Relaxed point defects in Zr2GaN (P63/mmc)

Each is one defect in a periodic cell, named by the atoms that it adds and removes. Nearby atoms may have rearranged, and its site needn't be the most stable one. Unless it was free, the lattice is the bulk crystal's, which may come from another functional.

One Ga vacancy (Ga17N18Zr36, net moment 1.2 μB), relaxed in r2SCAN:
71
Lattice="-9.7882 0 0 4.8941 -8.4768 0 0 0 13.9783" pbc="T T T"
N -1.649 -8.466 0.025
N 1.649 -8.466 0.025
N -3.257 -5.648 0.006
N 0 -5.647 0.009
N 3.257 -5.648 0.006
N -4.894 -2.846 0.025
N -1.628 -2.828 0.009
N 1.628 -2.828 0.009
N 0 -0.007 0.006
Zr -3.264 -7.534 1.275
Zr 0 -7.527 1.272
Zr 3.264 -7.534 1.275
Zr -4.894 -4.711 1.275
Zr -1.636 -4.712 1.275
Zr 1.636 -4.712 1.275
Zr -6.532 -1.888 1.272
Zr -3.256 -1.888 1.272
Zr 0 -1.878 1.275
Ga -1.691 -6.6 3.495
Ga 1.691 -6.6 3.495
Ga -6.49 -3.816 3.495
Ga -3.299 -3.816 3.495
Ga 0 -3.767 3.495
Ga -8.181 -0.887 3.495
Ga -4.894 -0.942 3.495
Ga -1.607 -0.887 3.495
Zr -3.264 -7.534 5.714
Zr 0 -7.527 5.717
Zr 3.264 -7.534 5.714
Zr -4.894 -4.711 5.714
Zr -1.636 -4.712 5.714
Zr 1.636 -4.712 5.714
Zr -6.532 -1.888 5.717
Zr -3.256 -1.888 5.717
Zr 0 -1.878 5.714
N -1.649 -8.466 6.964
N 1.649 -8.466 6.964
N -3.257 -5.648 6.983
N 0 -5.647 6.98
N 3.257 -5.648 6.983
N -4.894 -2.846 6.964
N -1.628 -2.828 6.98
N 1.628 -2.828 6.98
N 0 -0.007 6.983
Zr -4.894 -6.593 8.235
Zr -1.632 -6.594 8.247
Zr 1.632 -6.594 8.247
Zr -6.524 -3.767 8.247
Zr -3.264 -3.767 8.247
Zr 0 -3.767 8.249
Zr -8.156 -0.941 8.247
Zr -4.894 -0.942 8.238
Zr -1.632 -0.941 8.247
Ga 0 -7.551 10.484
Ga -3.273 -7.529 10.484
Ga 3.273 -7.529 10.484
Ga -4.894 -4.722 10.484
Ga -1.632 -4.71 10.484
Ga 1.632 -4.71 10.484
Ga -6.511 -1.875 10.484
Ga -3.277 -1.875 10.484
Ga 0 -1.883 10.484
Zr -4.894 -6.593 12.733
Zr -1.632 -6.594 12.72
Zr 1.632 -6.594 12.72
Zr -6.524 -3.767 12.72
Zr -3.264 -3.767 12.72
Zr 0 -3.767 12.719
Zr -8.156 -0.941 12.72
Zr -4.894 -0.942 12.73
Zr -1.632 -0.941 12.72
